Relaxed point defects in GeTi3O8 (P2/m)

Each is one defect in a periodic cell, named by the atoms that it adds and removes. Nearby atoms may have rearranged, and its site needn't be the most stable one. Unless it was free, the lattice is the bulk crystal's, which may come from another functional.

One O vacancy (Ge8O63Ti24), relaxed in r2SCAN:
95
Lattice="0.0366 5.854 -9.1112 -0.0732 0 18.2223 9.1264 -5.854 -0.0047" pbc="T T T"
Ti 2.245 4.392 -6.8
O 7.827 0.025 -5.952
O 3.16 2.928 -5.956
O 5.48 1.463 -5.457
O 0.897 4.354 -5.423
Ti 4.592 -0.001 -4.554
O 8.292 -1.438 -3.717
O 3.687 1.463 -3.664
O 6 -0.01 -3.161
O 1.343 2.925 -3.196
Ti 6.93 -1.465 -2.321
Ti 2.251 1.463 -2.275
Ti 2.25 4.396 -2.275
O 7.81 -2.924 -1.373
O 3.15 -0.002 -1.4
O 7.8 -0.008 -1.353
O 3.15 2.929 -1.4
O 5.469 -1.477 -0.915
O 5.454 1.463 -0.908
O 0.875 4.388 -0.856
O 0.884 1.463 -0.85
Ti 4.626 -0.055 -0.063
Ge 9.124 -5.851 -0.005
Ge 9.124 -2.93 -0.005
Ge 0.003 5.851 0.006
O 8.237 -4.39 0.831
O 8.258 -1.466 0.855
O 3.675 -1.439 0.898
O 3.692 1.463 0.877
O 5.969 -2.913 1.379
O 1.301 0.022 1.387
O 5.998 0 1.374
O 1.301 2.905 1.387
Ti 2.391 1.463 2.097
Ti 6.876 -4.39 2.261
Ti 6.885 -1.47 2.267
Ti 2.208 4.389 2.311
O 7.791 -2.952 3.159
O 3.063 0.037 3.194
O 7.776 0.003 3.198
O 3.063 2.89 3.194
O 5.436 -1.458 3.646
O 5.422 1.463 3.634
O 0.86 4.427 3.688
Ge -0.006 0.036 4.544
Ge -0.006 2.891 4.544
Ti 4.556 -2.926 4.557
Ti 4.538 0.005 4.557
Ti 4.538 2.922 4.557
O 3.648 -1.462 5.449
O 8.255 -1.489 5.394
O 8.182 -4.39 5.452
O 3.679 1.463 5.478
O 5.964 -2.917 5.95
O 1.342 0.027 5.908
O 5.983 -0.004 5.933
O 1.342 2.9 5.908
Ti 6.869 -4.39 6.841
Ti 6.893 -1.462 6.79
Ti 2.213 4.385 6.836
Ti 2.203 1.463 6.854
O 3.112 -0.014 7.738
O 7.773 -0.003 7.738
O 3.112 2.941 7.738
O 7.763 -2.919 7.758
O 5.432 -1.45 8.196
O 5.421 1.463 8.208
O 0.832 1.463 8.254
O 0.839 4.393 8.255
Ti 4.59 -2.872 9.048
Ti 4.5 0.007 9.136
Ge -0.034 2.93 9.117
Ti 4.5 2.92 9.136
O 8.224 -4.39 9.968
O 3.639 -1.488 10.009
O 8.222 -1.461 9.967
O 3.626 1.463 10.017
O 5.961 -2.927 10.485
O 1.294 -0.002 10.466
O 5.933 -0.014 10.49
O 1.294 2.929 10.466
Ti 6.843 -4.39 11.375
Ti 6.848 -1.457 11.378
Ti 2.174 1.463 11.415
O 7.739 -2.93 12.309
O 3.087 -0.001 12.267
O 5.4 -1.469 12.757
O 0.816 1.463 12.808
Ge 9.066 -5.848 13.668
Ge 9.066 -2.933 13.668
O 8.199 -4.39 14.523
O 3.612 -1.465 14.56
O 5.946 -2.923 15.045
O 1.27 0.002 15.027
Ti 6.802 -4.39 15.96
